Relaxed structures from a DFT study of gaseous InMe2Br; name: bromodimethylindium

They can include metastable forms and fragments. An ion may have rearranged or come apart. Learned potentials proposed many of the starting structures.

The neutral form of InMe2Br (1 Br, 2 C, 6 H and 1 In atoms, singlet), relaxed in ωB97X-D3(BJ):
10
pbc="F F F"
In 0.179 -0.358 0.139
C 0.936 0.174 -1.778
H 0.741 -0.644 -2.473
H 2.018 0.304 -1.707
H 0.488 1.09 -2.162
C -1.22 0.387 1.559
H -1.686 1.317 1.235
H -1.992 -0.367 1.72
H -0.707 0.551 2.508
Br 1.243 -2.454 0.96

The cation of InMe2Br (1 Br, 2 C, 6 H and 1 In atoms, charge +1, doublet), relaxed in ωB97X-D3(BJ):
10
pbc="F F F"
In 0.415 -0.583 0.785
C 0.655 -0.229 -1.702
H 0.482 -1.258 -2.004
H 1.684 0.12 -1.684
H -0.135 0.498 -1.86
C -1.113 0.761 1.305
H -0.791 1.766 1.03
H -2.011 0.482 0.756
H -1.275 0.686 2.379
Br 2.09 -2.242 0.997

The anion of InMe2Br (1 Br, 2 C, 6 H and 1 In atoms, charge -1, doublet), relaxed in ωB97X-D3(BJ):
10
pbc="F F F"
In -0.913 -0.337 -0.333
C -0.711 1.458 0.942
H 0.218 1.974 0.676
H -0.677 1.19 2.003
H -1.548 2.141 0.777
C 0.885 -1.624 -0.321
H 1.76 -1.007 -0.553
H 0.801 -2.408 -1.078
H 1.031 -2.093 0.658
Br -0.845 0.707 -2.773
